Relaxed point defects in GeMg2O4 (Fd-3m)

Each is one defect in a periodic cell, named by the atoms that it adds and removes. Nearby atoms may have rearranged, and its site needn't be the most stable one. Unless it was free, the lattice is the bulk crystal's, which may come from another functional.

One O vacancy (Ge12Mg24O47), relaxed in HSE06:
83
Lattice="8.2473 4.1237 -4.1237 -12.371 -12.371 0 4.1237 12.371 -8.2473" pbc="T T T"
Ge 5.147 9.28 -11.346
Ge 9.272 13.404 -11.347
Ge 1.133 5.265 -11.238
O -2.075 2.05 -10.321
Mg 0.005 2.094 -10.32
Mg -2.039 4.133 -10.319
O -0.019 4.111 -10.317
O 4.107 8.238 -10.313
O 6.173 10.298 -10.322
Mg 8.233 10.311 -10.297
Mg 6.176 12.38 -10.287
O 8.255 12.375 -10.321
O -6.194 -0.013 -8.267
Mg -2.05 2.064 -8.262
Mg 0.003 4.133 -8.28
O 2.073 4.159 -8.26
O 0.03 6.202 -8.259
O 4.105 6.194 -8.266
O 2.058 8.238 -8.264
O 6.189 8.252 -8.256
O 4.106 10.306 -8.265
Mg -4.156 0.01 -8.244
O -2.065 0.007 -8.244
O -4.135 2.078 -8.218
O 0.009 2.062 -8.242
O -2.074 4.128 -8.239
Mg 4.13 8.262 -8.241
Mg 6.175 10.341 -8.243
O 8.253 10.309 -8.238
Mg 2.072 6.206 -8.146
Ge -3.092 -3.089 -7.217
Ge 1.031 1.035 -7.216
Ge 5.148 5.163 -7.223
Mg -6.18 -4.113 -6.18
O -4.114 -4.112 -6.189
O -6.176 -2.054 -6.176
O -2.065 -2.06 -6.189
Mg 0.008 -2.06 -6.179
O -4.137 0.035 -6.175
Mg -2.052 0 -6.195
O 0.005 0.008 -6.185
Mg -4.022 2.082 -6.175
O -2.026 2.075 -6.182
O 2.059 2.064 -6.189
Mg 4.114 2.082 -6.197
O 0.003 4.131 -6.189
Mg 2.052 4.124 -6.175
O 4.114 4.144 -6.199
O 6.166 6.193 -6.205
Mg 8.253 6.188 -6.163
O 4.115 8.252 -6.182
O 2.066 6.198 -6.15
Ge -5.16 -1.015 -5.16
Ge -1.011 3.109 -5.147
Ge 3.1 7.232 -5.135
O -8.246 -6.171 -4.118
Mg -6.163 -6.183 -4.118
O -4.143 -6.186 -4.143
O -6.189 -4.112 -4.114
Mg -4.12 -4.148 -4.12
O -2.051 -4.127 -4.093
O -0.009 -2.063 -4.115
O -4.133 -2.047 -4.133
Mg -2.074 -2.042 -4.133
O -2.075 0.021 -4.134
Mg 0.003 0.009 -4.124
O 2.077 -0.002 -4.126
O 0.006 2.076 -4.122
Mg 2.069 2.064 -4.116
O 4.132 2.06 -4.132
O 2.062 4.132 -4.118
Mg 4.123 4.133 -4.12
O 6.171 4.129 -4.131
O -4.093 -4.127 -2.051
O -2.061 -2.01 -2.061
O -0.008 0.006 -2.076
O 2.08 2.079 -2.058
O -8.25 -8.249 -2.046
O -6.182 -6.168 -2.044
Mg -2.048 -4.005 -2.048
Ge -9.279 -9.273 -1.018
Ge -5.142 -5.15 -1.032
Ge -1.02 -0.994 -1.02
